Relaxed crystal structures

Zr2Ru (P4/mmm), relaxed in r2SCAN:
{"group": "P4/mmm", "cell": {"a": 3.272, "c": 10.726}, "sites": [["Zr", "1a", 0, 0, 0], ["Zr", "1d", 0.5, 0.5, 0.5], ["Zr", "2g", 0, 0, 0.3024], ["Ru", "2h", 0.5, 0.5, 0.1512]]}

Zr2AgCd (P4/mmm), relaxed in r2SCAN:
{"group": "P4/mmm", "cell": {"a": 3.116, "c": 8.566}, "sites": [["Zr", "2h", 0.5, 0.5, 0.2422], ["Ag", "1a", 0, 0, 0], ["Cd", "1b", 0, 0, 0.5]]}

Zr2Ru (Fd-3m), relaxed in r2SCAN:
{"group": "Fd-3m", "origin": 2, "cell": {"a": 12.404}, "sites": [["Zr", "16d", 0.5, 0.5, 0.5], ["Zr", "48f", 0.3117, 0.125, 0.125], ["Ru", "32e", 0.2801, 0.2801, 0.2801]]}
